Relaxed point defects in CeHf3O8 (P1)

Each is one defect in a periodic cell, named by the atoms that it adds and removes. Nearby atoms may have rearranged, and its site needn't be the most stable one. Unless it was free, the lattice is the bulk crystal's, which may come from another functional.

Sc in place of one Hf atom (Ce8Hf23O64Sc, charge +1), loosely relaxed in r2SCAN:
96
Lattice="0.0699 0.2629 -10.6179 0.3277 -10.2151 -5.3058 -10.2731 0.1234 -5.3063" pbc="T T T"
Sc -9.602 -7.38 -18.849
Hf -7.362 -9.836 -18.498
O -8.721 -8.581 -17.48
O -8.792 -6.008 -17.293
O -6.457 -8.976 -16.751
Hf -7.519 -7.292 -16.171
Ce -4.96 -4.774 -15.937
Ce -10.019 -4.701 -15.879
O -5.877 -6.699 -15.136
O -8.442 -8.562 -14.747
O -3.249 -8.555 -14.71
O -8.538 -3.396 -14.719
O -8.532 -6.043 -14.564
O -3.464 -6.009 -14.618
O -8.662 -0.894 -14.572
O -0.561 -9.26 -14.08
O -5.744 -9.141 -13.994
O -5.888 -3.97 -13.984
Hf -4.708 -7.352 -13.504
Hf -9.884 -7.345 -13.518
Hf -10.02 -2.173 -13.486
Hf -4.872 -2.165 -13.5
O -1.169 -6.458 -13.437
Hf -2.487 -4.646 -13.324
Hf -7.445 -9.896 -13.212
Hf -2.27 -9.887 -13.211
Hf -7.567 -4.74 -13.19
O -6.238 -6.417 -12.442
O -6.438 -1.279 -12.445
O -8.857 -8.628 -12.214
O -8.978 -3.474 -12.176
O -3.856 -3.475 -12.19
O -3.728 -8.659 -12.141
O -3.431 -6.155 -12.005
O -8.774 -6.131 -12.01
O -8.918 -0.987 -11.989
O -3.755 -0.982 -11.987
O -1.336 -8.969 -11.552
O -6.561 -9.128 -11.472
O -1.538 -4.033 -11.525
O -6.685 -3.958 -11.432
Hf -7.529 -7.417 -10.876
Hf -7.67 -2.25 -10.852
Hf -2.514 -2.3 -10.869
Ce 0.355 -10.065 -10.652
Hf -2.486 -7.507 -10.71
Ce -10.056 -4.862 -10.628
Ce -4.927 -4.943 -10.632
Ce -5.084 0.236 -10.605
Ce 0.057 0.232 -10.631
O -5.832 -6.886 -9.866
O -0.754 -6.78 -9.938
O -0.817 -1.787 -9.887
O -6.012 -1.675 -9.827
O -8.392 -8.739 -9.475
O -3.333 -8.746 -9.395
O -3.421 -3.562 -9.435
O -8.609 -3.517 -9.431
O -8.497 -6.167 -9.344
O -8.691 -0.996 -9.283
O -3.514 -1.024 -9.272
O -3.422 -6.207 -9.212
O -5.775 -9.311 -8.68
O -0.681 -9.219 -8.729
O -5.929 -4.134 -8.686
O -0.761 -4.134 -8.639
Hf -4.82 -7.501 -8.172
Hf -10.052 -2.281 -8.212
Hf -4.893 -2.319 -8.198
Hf -2.305 -10.072 -7.865
Hf -7.647 -4.887 -7.901
Hf -2.482 -4.86 -7.875
O -6.382 -6.588 -7.169
O -1.316 -1.37 -7.155
O -6.46 -1.412 -7.143
O -1.162 -6.61 -7.031
O -3.735 -8.783 -6.859
O -9.04 -3.585 -6.887
O -3.867 -3.602 -6.879
O -3.702 -6.27 -6.697
O -8.944 -1.082 -6.708
O -3.787 -1.089 -6.696
O -1.424 -9.208 -6.145
O -6.768 -4.085 -6.146
O -1.569 -4.058 -6.136
Hf -2.517 -7.57 -5.596
Hf -7.721 -2.367 -5.566
Hf -2.559 -2.356 -5.557
Ce -5.166 0.092 -5.341
O -6.071 -1.81 -4.521
O -0.919 -1.715 -4.535
O -0.953 -6.84 -4.279
O -3.497 -3.639 -4.137
O -3.587 -1.141 -3.956
O -0.841 -4.131 -3.445
O -1.353 -1.51 -1.847

Sc in place of one Hf atom (Ce8Hf23O64Sc, charge +3), loosely relaxed in r2SCAN:
96
Lattice="0.0699 0.2629 -10.6179 0.3277 -10.2151 -5.3058 -10.2731 0.1234 -5.3063" pbc="T T T"
O -8.437 -8.581 -18.84
O -8.744 -6.191 -17.309
O -6.701 -9.05 -16.869
Hf -7.399 -7.27 -16.176
Ce -4.82 -9.95 -15.921
O -8.696 -8.455 -15.11
O -5.804 -6.704 -15.142
O -3.298 -8.568 -14.751
O -8.579 -3.442 -14.713
O -8.468 -6.052 -14.583
O -8.784 -0.963 -14.585
O -3.409 -6.034 -14.532
O -0.662 -9.091 -14.171
O -5.842 -9.09 -14.055
O -5.921 -3.901 -14.014
Hf -9.848 -7.394 -13.558
Hf -4.705 -7.352 -13.484
Sc 0.218 -7.237 -13.519
Hf -10.061 -2.186 -13.467
Hf -4.79 -2.222 -13.487
Hf -7.381 -0.022 -13.339
Hf -2.267 -9.91 -13.218
Hf -7.602 -4.712 -13.204
Hf -2.435 -4.746 -13.165
O -6.297 -6.405 -12.476
O -1.197 -6.287 -12.37
O -8.726 -8.722 -12.325
O -6.307 -1.381 -12.256
O -3.638 -8.672 -12.197
O -9.007 -3.471 -12.173
O -3.84 -3.487 -12.158
O -8.809 -6.159 -12.058
O -3.663 -6.156 -11.971
O -8.857 -0.969 -11.995
O -3.742 -0.949 -11.989
O -1.205 -8.928 -11.615
O -6.439 -9.054 -11.48
O -1.497 -3.842 -11.464
O -6.733 -3.967 -11.405
Hf -7.476 -7.343 -10.991
Hf -2.378 -7.399 -10.869
Hf -7.705 -2.276 -10.772
Hf -2.57 -2.242 -10.821
Ce 0.213 -4.972 -10.654
Ce -4.756 -10.077 -10.615
Ce -10.074 -4.929 -10.629
Ce -4.968 -4.913 -10.597
O -5.898 -6.815 -9.823
O -0.788 -6.758 -9.767
O -8.344 -8.864 -9.651
O -0.985 -1.6 -9.748
O -6.148 -1.556 -9.648
O -3.241 -8.699 -9.438
O -8.632 -3.532 -9.396
O -3.484 -3.502 -9.417
O -8.538 -6.218 -9.349
O -3.425 -6.162 -9.261
O -3.618 -0.981 -9.257
O -8.754 -0.983 -9.207
O -5.69 -9.267 -8.695
O -0.663 -9.3 -8.723
O -5.973 -4.073 -8.675
O -0.812 -4.059 -8.727
Hf -4.744 -7.468 -8.202
Hf -10.047 -2.36 -8.157
Hf -4.875 -2.323 -8.171
Hf -2.359 -10.013 -7.886
Hf -7.614 -4.97 -7.9
Hf -2.442 -4.9 -7.888
Hf -7.619 0.112 -7.8
O -1.169 -6.551 -7.168
O -6.288 -6.542 -7.143
O -1.285 -1.306 -7.091
O -6.397 -1.39 -6.968
O -3.768 -8.782 -6.857
O -9.023 -3.723 -6.872
O -3.857 -3.625 -6.859
O -3.641 -6.272 -6.678
O -3.761 -1.107 -6.68
O -8.921 -1.218 -6.645
O -1.397 -9.148 -6.215
O -1.529 -4.022 -6.187
O -6.71 -4.081 -6.125
Hf -2.454 -7.539 -5.54
Hf -7.728 -2.453 -5.482
Hf -2.574 -2.402 -5.538
Ce -4.965 -5.051 -5.311
Ce -0.013 0.041 -5.303
O -0.904 -6.799 -4.485
O -0.935 -1.82 -4.473
O -6.305 -1.558 -4.226
O -3.495 -3.647 -4.118
O -3.607 -1.147 -3.963
O -0.85 -4.203 -3.382
O -1.304 -1.454 -1.78
Ce -0.085 -0.104 -0.115

Sc in place of one Hf atom (Ce8Hf23O64Sc, atomic moments summing to 0.9 μB), loosely relaxed in r2SCAN:
96
Lattice="0.0699 0.2629 -10.6179 0.3277 -10.2151 -5.3058 -10.2731 0.1234 -5.3063" pbc="T T T"
Hf -9.82 -7.218 -18.824
Sc -7.432 -9.738 -18.55
O -8.841 -8.478 -17.47
O -8.734 -5.986 -17.319
O -6.498 -9.004 -16.763
Hf -7.502 -7.305 -16.198
Ce -9.893 -9.948 -15.966
Ce -4.746 -9.875 -15.927
O -5.818 -6.734 -15.179
O -8.56 -3.397 -14.751
O -8.398 -8.577 -14.746
O -3.256 -8.551 -14.749
O -8.507 -6.056 -14.586
O -3.362 -6.041 -14.584
O -8.691 -0.879 -14.63
O -5.735 -9.153 -13.983
O -0.603 -9.135 -13.99
O -5.874 -4.002 -13.995
Hf -4.754 -2.228 -13.574
Hf -9.868 -7.355 -13.52
Hf -4.717 -7.337 -13.508
Hf -10.007 -2.164 -13.535
Hf -7.454 -9.896 -13.225
Hf -2.285 -9.907 -13.202
Hf -7.574 -4.757 -13.206
Hf -2.404 -4.764 -13.203
O -6.304 -6.458 -12.492
O -1.148 -6.441 -12.474
O -6.396 -1.465 -12.437
O -8.84 -8.644 -12.211
O -3.691 -8.635 -12.193
O -9 -3.486 -12.208
O -3.813 -3.484 -12.213
O -8.783 -6.147 -12.009
O -3.625 -6.137 -12.004
O -8.912 -0.988 -12.032
O -3.799 -0.96 -12.032
O -1.542 -3.945 -11.451
O -6.571 -9.151 -11.447
O -1.411 -9.133 -11.445
O -6.744 -4.013 -11.415
Hf -7.546 -7.426 -10.87
Hf -2.375 -7.415 -10.873
Hf -7.752 -2.287 -10.861
Hf -2.533 -2.236 -10.887
Ce -9.942 -10.077 -10.614
Ce -4.793 -10.042 -10.591
Ce -4.951 -4.913 -10.633
Ce 0.216 -4.905 -10.629
O -5.862 -6.851 -9.872
O -0.71 -6.839 -9.857
O -0.883 -1.657 -9.863
O -6.056 -1.644 -9.908
O -8.511 -8.655 -9.474
O -3.458 -3.507 -9.46
O -3.274 -8.688 -9.435
O -8.619 -3.526 -9.429
O -8.539 -6.16 -9.275
O -3.398 -6.17 -9.279
O -8.702 -1.007 -9.285
O -3.558 -0.986 -9.291
O -5.74 -9.273 -8.705
O -0.613 -9.286 -8.696
O -5.93 -4.099 -8.695
O -0.776 -4.101 -8.702
Hf -4.764 -7.485 -8.21
Hf -10.068 -2.3 -8.211
Hf -4.866 -2.316 -8.223
Hf -2.306 -10.032 -7.903
Hf -7.62 -4.858 -7.891
Hf -2.453 -4.876 -7.908
O -6.331 -6.569 -7.172
O -1.18 -6.574 -7.177
O -6.486 -1.464 -7.203
O -1.336 -1.4 -7.186
O -3.712 -8.758 -6.885
O -9.03 -3.588 -6.882
O -3.861 -3.595 -6.911
O -3.651 -6.259 -6.697
O -8.967 -1.083 -6.722
O -3.824 -1.089 -6.706
O -1.579 -4.081 -6.155
O -1.433 -9.247 -6.148
O -6.741 -4.083 -6.129
Hf -2.406 -7.536 -5.568
Hf -7.753 -2.371 -5.56
Hf -2.546 -2.362 -5.596
Ce -4.988 -5.056 -5.336
Ce 0.175 -5.042 -5.326
O -0.881 -1.801 -4.571
O -0.756 -6.948 -4.541
O -6.094 -1.784 -4.487
O -3.472 -3.652 -4.16
O -3.547 -1.131 -3.996
O -0.81 -4.233 -3.382
O -1.389 -1.539 -1.879

Sc in place of one Hf atom (Ce8Hf23O64Sc, charge +2, atomic moments summing to 0.9 μB), loosely relaxed in r2SCAN:
96
Lattice="0.0699 0.2629 -10.6179 0.3277 -10.2151 -5.3058 -10.2731 0.1234 -5.3063" pbc="T T T"
Sc -9.579 -7.402 -18.852
Hf -7.352 -9.846 -18.495
O -8.717 -8.597 -17.477
O -8.799 -6.018 -17.293
O -6.447 -8.972 -16.757
Hf -7.521 -7.298 -16.171
Ce -4.977 -4.783 -15.95
Ce -10.017 -4.711 -15.864
O -5.879 -6.695 -15.134
O -8.444 -8.571 -14.754
O -3.246 -8.554 -14.71
O -8.542 -3.399 -14.72
O -8.532 -6.051 -14.567
O -3.462 -6.017 -14.617
O -8.666 -0.897 -14.568
O -0.568 -9.225 -14.084
O -5.743 -9.139 -14
O -5.878 -3.969 -13.989
Hf -9.885 -7.363 -13.527
Hf -4.714 -7.365 -13.503
O -1.068 -6.283 -13.505
Hf -10.02 -2.171 -13.486
Hf -4.882 -2.151 -13.499
Hf -2.599 -4.648 -13.289
Hf -7.434 -9.891 -13.211
Hf -2.268 -9.883 -13.211
Hf -7.55 -4.751 -13.202
O -6.235 -6.419 -12.439
O -6.439 -1.283 -12.435
O -8.855 -8.637 -12.214
O -8.975 -3.486 -12.185
O -3.894 -3.466 -12.165
O -3.722 -8.664 -12.138
O -3.432 -6.164 -12.006
O -8.762 -6.148 -12.031
O -8.916 -0.999 -11.982
O -3.748 -0.981 -11.991
O -1.315 -8.937 -11.571
O -1.542 -4.031 -11.552
O -6.549 -9.124 -11.477
O -6.698 -3.97 -11.427
Hf -7.523 -7.427 -10.88
Hf -2.517 -2.294 -10.855
Hf -7.666 -2.257 -10.845
Ce 0.351 -10.071 -10.662
Hf -2.487 -7.513 -10.7
Ce -10.023 -4.888 -10.699
Ce -4.943 -4.948 -10.609
Ce -5.087 0.232 -10.601
Ce 0.051 0.236 -10.625
O -5.836 -6.892 -9.859
O -0.762 -6.772 -9.923
O -0.826 -1.777 -9.875
O -6.016 -1.679 -9.82
O -8.382 -8.743 -9.471
O -3.331 -8.751 -9.389
O -8.504 -6.169 -9.358
O -3.423 -3.567 -9.43
O -8.646 -3.527 -9.434
O -8.684 -0.991 -9.28
O -3.514 -1.025 -9.272
O -3.428 -6.208 -9.208
O -5.767 -9.322 -8.681
O -0.676 -9.244 -8.748
O -5.939 -4.132 -8.681
O -0.77 -4.126 -8.63
Hf -4.827 -7.509 -8.168
Hf -4.895 -2.319 -8.193
Hf -10.005 -2.226 -8.178
Hf -2.306 -10.071 -7.864
Hf -7.653 -4.899 -7.901
Hf -2.489 -4.867 -7.875
O -6.385 -6.585 -7.167
O -6.457 -1.411 -7.135
O -1.305 -1.348 -7.132
O -1.157 -6.607 -7.033
O -3.733 -8.787 -6.855
O -9.064 -3.597 -6.903
O -3.862 -3.606 -6.87
O -3.705 -6.273 -6.698
O -8.931 -1.076 -6.695
O -3.784 -1.088 -6.703
O -1.412 -9.193 -6.156
O -6.786 -4.09 -6.146
O -1.552 -4.061 -6.117
Hf -2.528 -7.575 -5.604
Hf -7.715 -2.369 -5.557
Hf -2.576 -2.356 -5.564
Ce -5.163 0.09 -5.345
O -6.076 -1.805 -4.514
O -0.904 -1.794 -4.522
O -0.931 -6.83 -4.306
O -3.493 -3.638 -4.122
O -3.574 -1.145 -3.963
O -0.916 -4.078 -3.446
O -1.34 -1.501 -1.835

Sc in place of one Hf atom (Ce16Hf47O128Sc, charge -1), relaxed in r2SCAN:
192
Lattice="10.0154 10.3547 -0.0058 -0.3626 10.0837 10.6148 10.2382 -0.2548 10.6152" pbc="T T T"
O 1.528 1.366 1.167
O 6.5 6.565 1.167
O 4.018 5.976 1.921
O 9.012 11.099 1.889
Hf 7.48 5.223 2.714
Hf 12.471 10.425 2.705
O 3.618 3.505 3.433
O 8.605 8.671 3.435
O 6.077 6.493 3.718
O 11.1 11.665 3.746
O 6.289 3.829 3.918
O 1.16 3.855 3.936
O 6.133 8.998 3.915
O 11.29 9.008 3.908
O 3.373 0.839 4.466
O 3.222 6.016 4.463
O 8.36 6.005 4.473
O 8.214 11.188 4.455
Hf 2.364 2.542 5.041
Hf 7.383 7.718 5.048
Ce 5.112 -0.116 5.293
Ce 4.966 5.054 5.291
Ce 10.125 5.064 5.296
Ce 9.984 10.249 5.279
O 4.044 3.12 6.063
O 3.898 8.294 6.061
O 9.054 8.299 6.056
O 8.903 13.458 6.072
O 6.613 1.265 6.477
O 1.313 6.431 6.476
O 6.463 6.437 6.475
O 11.617 6.443 6.474
O 6.319 11.607 6.477
O 11.478 11.616 6.482
O 6.373 8.957 6.646
O 11.528 8.964 6.64
O 11.375 14.131 6.65
O 6.517 3.785 6.65
O 3.98 5.853 7.235
O 9.135 5.86 7.231
O 3.835 11.027 7.232
O 8.994 11.026 7.233
O 14.143 11.034 7.23
O 8.842 16.203 7.229
Hf 5.156 2.483 7.717
Hf 5.01 7.656 7.713
Hf 10.165 7.663 7.711
Hf 10.017 12.834 7.713
Hf 7.451 5.09 8.029
Hf 12.598 5.096 8.027
Hf 7.301 10.269 8.018
Hf 12.452 10.273 8.017
Hf 17.61 10.277 8.022
Hf 12.303 15.444 8.014
O 8.72 3.378 8.734
O 3.422 8.543 8.745
O 8.579 8.553 8.743
O 13.731 8.559 8.744
O 8.429 13.726 8.749
O 13.583 13.726 8.741
O 6.041 6.362 9.026
O 11.196 6.369 9.026
O 5.897 11.539 9.028
O 11.047 11.541 9.03
O 16.196 11.54 9.022
O 10.901 16.714 9.025
O 6.249 3.696 9.231
O 11.4 3.698 9.212
O 0.946 8.867 9.227
O 6.104 8.87 9.223
O 11.256 8.877 9.22
O 16.41 8.879 9.222
O 5.958 14.044 9.221
O 11.109 14.049 9.224
O 8.474 0.714 9.774
O 8.331 5.877 9.781
O 13.48 5.885 9.779
O 3.036 11.043 9.774
O 8.182 11.054 9.774
O 13.332 11.055 9.776
O 8.031 16.216 9.777
O 13.185 16.226 9.775
Hf 7.501 2.418 10.369
Hf 2.191 7.585 10.359
Hf 7.347 7.581 10.358
Hf 12.494 7.589 10.356
Hf 7.199 12.761 10.356
Hf 12.353 12.765 10.353
Ce 10.239 -0.232 10.628
Ce 4.938 4.927 10.611
Ce 10.096 4.907 10.625
Ce 15.24 4.928 10.603
Ce 4.787 10.102 10.606
Ce 9.941 10.103 10.6
Ce 15.097 10.106 10.598
Ce 9.797 15.278 10.602
O 9.132 3.033 11.377
O 3.864 8.156 11.369
O 9.011 8.175 11.373
O 14.167 8.167 11.367
O 3.75 13.305 11.35
O 8.873 13.335 11.366
O 14.017 13.343 11.368
O 8.733 18.484 11.355
O 6.42 6.309 11.777
O 11.575 6.325 11.789
O 6.293 11.476 11.786
O 11.438 11.486 11.784
O 16.584 11.488 11.779
O 11.292 16.651 11.781
O 11.701 3.681 11.903
O 16.641 8.829 11.949
O 6.335 8.828 11.958
O 11.486 8.838 11.953
O 6.197 13.999 11.954
O 11.34 14.004 11.953
O 16.479 14.01 11.965
O 11.201 19.167 11.955
O 8.958 10.899 12.542
O 14.106 10.901 12.537
O 8.813 16.063 12.544
O 13.959 16.075 12.543
O 9.096 5.743 12.551
O 3.814 10.884 12.55
Sc 10.261 2.339 13.032
Hf 4.975 7.524 13.025
Hf 10.127 7.531 13.025
Hf 15.278 7.527 13.02
Hf 4.832 12.693 13.022
Hf 9.981 12.702 13.021
Hf 15.128 12.709 13.023
Hf 9.834 17.878 13.018
Hf 12.551 4.952 13.323
Hf 7.267 10.135 13.33
Hf 12.42 10.139 13.33
Hf 17.573 10.14 13.32
Hf 12.269 15.311 13.328
Hf 17.446 15.297 13.345
O 13.695 8.427 14.048
O 13.533 13.594 14.048
O 8.545 8.433 14.059
O 8.395 13.592 14.05
O 18.665 13.656 14.106
O 13.406 18.761 14.056
O 11.16 6.241 14.339
O 5.867 11.406 14.338
O 11.015 11.411 14.336
O 16.164 11.416 14.332
O 10.865 16.584 14.332
O 16.022 16.587 14.335
O 6.067 8.743 14.532
O 11.224 8.746 14.533
O 11.069 13.917 14.529
O 16.195 13.92 14.536
O 8.296 5.774 15.093
O 8.15 10.923 15.087
O 13.301 10.926 15.085
O 13.146 16.092 15.088
Hf 17.479 12.649 15.644
Hf 7.309 7.463 15.668
Hf 12.466 7.454 15.664
Hf 7.167 12.629 15.668
Hf 12.318 12.635 15.663
Hf 12.173 17.81 15.656
Ce 10.049 4.778 15.89
Ce 9.909 9.971 15.913
Ce 15.066 9.979 15.91
Ce 14.914 15.154 15.913
O 8.978 8.043 16.683
O 8.84 13.206 16.674
O 13.988 13.21 16.675
O 13.843 18.38 16.676
O 11.404 11.352 17.093
O 16.408 16.535 17.09
O 11.454 8.698 17.264
O 11.31 13.874 17.257
O 16.463 13.878 17.259
O 16.312 19.053 17.26
O 8.922 10.767 17.848
O 13.925 15.948 17.85
Hf 10.091 7.395 18.33
Hf 9.95 12.572 18.334
Hf 15.1 12.576 18.33
Hf 14.955 17.75 18.33
Hf 12.382 10.008 18.645
Hf 17.393 15.186 18.631
O 13.518 13.476 19.36
O 18.515 18.637 19.352
O 10.982 11.279 19.649
O 15.985 16.454 19.641
Hf 12.275 12.503 20.99
Hf 17.294 17.675 20.967

Sr in place of one Ce atom (Ce7Hf24O64Sr), loosely relaxed in r2SCAN:
96
Lattice="0.0699 0.2629 -10.6179 0.3277 -10.2151 -5.3058 -10.2731 0.1234 -5.3063" pbc="T T T"
Hf -9.822 -7.218 -18.791
Hf -7.403 -9.746 -18.515
O -8.82 -8.488 -17.423
O -8.745 -5.992 -17.297
O -6.497 -8.979 -16.742
Hf -7.518 -7.277 -16.154
Ce -4.737 -9.93 -15.952
O -5.8 -6.705 -15.189
O -3.177 -8.565 -14.818
O -8.448 -8.568 -14.741
O -8.558 -3.41 -14.745
O -8.496 -6.047 -14.581
O -3.342 -6.01 -14.602
O -8.567 -0.888 -14.572
O -5.734 -9.128 -13.983
O -5.9 -4.008 -13.982
O -0.589 -9.094 -13.824
Hf -10.005 -2.164 -13.556
Hf -9.884 -7.326 -13.49
Hf -4.757 -7.318 -13.502
Hf -4.917 -2.177 -13.54
Hf -7.468 -9.874 -13.204
Hf -2.261 -9.893 -13.196
Hf -7.623 -4.711 -13.207
Hf -2.438 -4.679 -13.186
O -6.312 -6.464 -12.471
O -1.16 -6.433 -12.477
O -6.546 -1.337 -12.519
O -3.676 -8.605 -12.242
O -8.777 -8.54 -12.215
O -8.995 -3.429 -12.18
O -3.858 -3.439 -12.172
O -3.979 -0.951 -12.138
O -8.797 -6.075 -12.003
O -3.642 -6.1 -12.023
O -8.971 -0.909 -12.025
O -1.775 -0.221 -11.606
O -1.586 -3.945 -11.453
O -6.588 -9.13 -11.413
O -6.719 -3.964 -11.438
O -1.485 -9.193 -11.33
Hf -2.387 -7.391 -10.887
Hf -7.663 -2.193 -10.937
Hf -7.547 -7.385 -10.849
Hf -2.546 -2.191 -10.824
Ce 0.356 -10.047 -10.631
Ce -4.942 -4.871 -10.627
Ce 0.181 -4.87 -10.618
Sr -9.824 -9.974 -10.533
O -0.702 -6.868 -9.874
O -0.801 -1.898 -9.895
O -5.975 -1.662 -9.891
O -5.842 -6.839 -9.846
O -3.357 -8.67 -9.477
O -8.581 -3.478 -9.431
O -3.425 -3.504 -9.413
O -8.633 -0.968 -9.364
O -8.282 -8.579 -9.273
O -3.375 -6.167 -9.278
O -8.574 -6.108 -9.291
O -3.531 -0.976 -9.289
O -5.919 -4.099 -8.675
O -5.671 -9.333 -8.598
O -0.729 -4.217 -8.611
O -0.677 -9.255 -8.528
Hf -9.874 -2.333 -8.294
Hf -4.755 -7.472 -8.217
Hf -4.913 -2.277 -8.206
Hf -2.452 -10.028 -8.081
Hf -7.6 -4.892 -7.878
Hf -2.488 -4.844 -7.904
O -6.355 -6.577 -7.184
O -6.472 -1.365 -7.177
O -1.349 -1.448 -7.172
O -1.221 -6.653 -7.12
O -9.027 -3.625 -6.886
O -3.878 -3.561 -6.878
O -3.456 -8.708 -6.849
O -8.971 -1.122 -6.825
O -3.718 -6.204 -6.703
O -3.817 -1.077 -6.728
O -6.749 -4.051 -6.142
O -1.629 -4.131 -6.099
Hf -2.555 -2.358 -5.588
Hf -7.771 -2.337 -5.569
Hf -2.5 -7.377 -5.49
Ce -5.16 0.125 -5.387
Ce -5.011 -4.967 -5.314
Ce 0.172 -5.024 -5.323
O -0.712 -7.089 -4.602
O -6.044 -1.825 -4.598
O -0.892 -1.779 -4.505
O -3.486 -3.633 -4.107
O -3.606 -1.133 -4.078
O -0.794 -4.226 -3.382
O -1.566 -1.561 -2.004

Sr in place of one Ce atom (Ce15Hf48O128Sr, charge -2), loosely relaxed in r2SCAN:
192
Lattice="10.0154 10.3547 -0.0058 -0.3626 10.0837 10.6148 10.2382 -0.2548 10.6152" pbc="T T T"
O 6.502 6.562 1.179
O 1.589 1.462 1.275
O 4.019 5.985 1.926
O 8.979 11.249 2.037
Hf 2.451 0.075 2.689
Hf 7.482 5.215 2.714
O 3.603 3.506 3.426
O 8.617 8.682 3.439
O 6.076 6.495 3.723
O 11.058 11.683 3.77
O 1.136 3.836 3.919
O 6.279 3.828 3.916
O 6.127 8.995 3.918
O 11.296 9.024 3.916
O 3.356 0.845 4.459
O 3.207 6.004 4.474
O 8.352 5.996 4.482
O 8.158 11.138 4.548
Hf 7.386 7.722 5.041
Hf 2.365 2.542 5.051
Ce 4.972 5.064 5.295
Ce 10.128 5.065 5.295
Ce 9.972 10.236 5.286
O 4.038 3.131 6.053
O 3.908 8.284 6.055
O 9.053 8.288 6.06
O 8.905 13.461 6.062
O 6.61 1.268 6.484
O 1.319 6.437 6.485
O 6.47 6.439 6.474
O 11.62 6.442 6.472
O 6.309 11.614 6.49
O 11.475 11.619 6.485
O 6.517 3.789 6.641
O 6.377 8.961 6.645
O 11.524 8.962 6.641
O 11.372 14.138 6.645
O 3.984 5.85 7.24
O 9.142 5.862 7.232
O 3.835 11.027 7.23
O 8.995 11.026 7.248
O 14.124 11.038 7.203
O 8.848 16.181 7.238
Hf 5.143 2.49 7.708
Hf 5.017 7.658 7.716
Hf 10.171 7.663 7.71
Hf 10.014 12.833 7.716
Hf 7.452 5.094 8.021
Hf 12.605 5.095 8.028
Hf 7.3 10.27 8.02
Hf 12.45 10.274 8.015
Hf 17.605 10.285 8.029
Hf 12.302 15.442 8.025
O 8.735 3.414 8.73
O 8.59 8.552 8.743
O 13.728 8.554 8.739
O 8.416 13.695 8.733
O 13.574 13.727 8.735
O 3.482 8.56 8.759
O 6.043 6.365 9.03
O 11.204 6.376 9.027
O 5.893 11.534 9.031
O 11.038 11.538 9.028
O 16.094 11.545 9.017
O 10.883 16.684 9.035
O 1.011 8.81 9.13
O 6.247 3.703 9.214
O 11.403 3.722 9.233
O 6.128 8.87 9.22
O 11.257 8.878 9.218
O 16.4 8.883 9.21
O 5.948 14.036 9.22
O 11.104 14.04 9.224
O 8.372 0.77 9.692
O 3.169 5.873 9.779
O 8.329 5.886 9.774
O 13.487 5.888 9.781
O 3.042 11.032 9.796
O 8.172 11.038 9.786
O 13.316 11.046 9.774
O 7.99 16.15 9.794
Hf 7.498 2.403 10.334
Hf 2.178 7.6 10.36
Hf 7.351 7.587 10.358
Hf 12.508 7.6 10.351
Hf 7.198 12.757 10.353
Hf 12.348 12.76 10.352
Ce 4.934 4.932 10.604
Ce 10.092 4.934 10.605
Ce 4.794 10.081 10.601
Ce 9.945 10.104 10.595
Ce 15.105 10.114 10.59
Ce 9.791 15.28 10.611
O 9.142 3.024 11.378
O 3.895 8.129 11.354
O 9.026 8.163 11.364
O 14.178 8.168 11.368
O 3.732 13.321 11.36
O 8.876 13.313 11.357
O 14.014 13.348 11.36
O 8.734 18.327 11.37
O 6.436 6.307 11.782
O 11.587 6.331 11.788
O 6.297 11.477 11.789
O 11.434 11.48 11.774
O 16.566 11.507 11.776
O 11.303 16.623 11.779
O 11.628 3.702 11.94
O 11.496 8.84 11.941
O 16.662 8.841 11.948
O 6.352 8.823 11.954
O 6.195 13.992 11.952
O 11.345 13.991 11.956
O 16.468 14.028 11.972
O 11.282 19.125 11.981
O 8.962 10.887 12.543
O 14.104 10.91 12.532
O 13.967 16.069 12.546
O 9.101 5.737 12.551
O 3.84 10.861 12.553
O 8.846 15.988 12.584
Hf 10.273 2.349 13.019
Hf 4.974 7.527 13.024
Hf 10.134 7.535 13.02
Hf 15.3 7.537 13.013
Hf 4.824 12.688 13.019
Hf 9.978 12.701 13.016
Hf 15.136 12.713 13.015
Hf 9.853 17.877 12.991
Hf 12.562 4.97 13.326
Hf 7.263 10.139 13.328
Hf 12.423 10.142 13.319
Hf 17.583 10.158 13.33
Hf 12.267 15.311 13.323
Hf 17.431 15.313 13.332
O 8.543 8.421 14.047
O 13.699 8.425 14.047
O 8.384 13.568 14.049
O 13.543 13.599 14.046
O 18.701 13.617 14.077
O 13.423 18.755 14.067
O 11.159 6.241 14.34
O 5.86 11.407 14.343
O 11.022 11.413 14.318
O 16.16 11.424 14.335
O 10.875 16.587 14.337
O 16.024 16.588 14.333
O 6.075 8.744 14.525
O 11.225 8.745 14.509
O 11.066 13.917 14.529
O 16.224 13.923 14.537
O 8.141 10.917 15.086
O 13.305 10.923 15.078
O 13.15 16.09 15.086
O 18.305 16.103 15.092
Hf 12.173 17.813 15.649
Hf 7.313 7.462 15.669
Hf 12.467 7.468 15.658
Hf 7.164 12.628 15.665
Hf 12.317 12.631 15.656
Hf 17.469 12.638 15.672
Ce 10.05 4.798 15.915
Ce 4.744 9.958 15.9
Ce 9.911 9.971 15.9
Ce 15.065 9.977 15.913
Ce 14.911 15.15 15.906
O 8.997 8.022 16.659
O 8.837 13.208 16.667
O 13.987 13.208 16.671
O 13.834 18.382 16.679
O 11.391 11.354 17.045
O 16.411 16.525 17.086
O 11.472 8.712 17.208
O 16.303 19.041 17.235
O 11.312 13.873 17.265
O 16.455 13.872 17.259
O 8.936 10.753 17.834
O 13.927 15.943 17.843
Hf 10.109 7.409 18.337
Hf 9.958 12.566 18.334
Hf 15.091 12.571 18.332
Hf 14.962 17.754 18.325
Hf 12.374 9.999 18.642
Hf 17.387 15.177 18.629
O 18.481 18.571 19.313
O 13.519 13.48 19.357
O 11.067 11.333 19.583
O 15.975 16.447 19.632
Hf 12.273 12.483 20.986
Hf 17.329 17.673 20.957
Sr 9.88 9.848 21.208
Ce 14.886 15.015 21.219
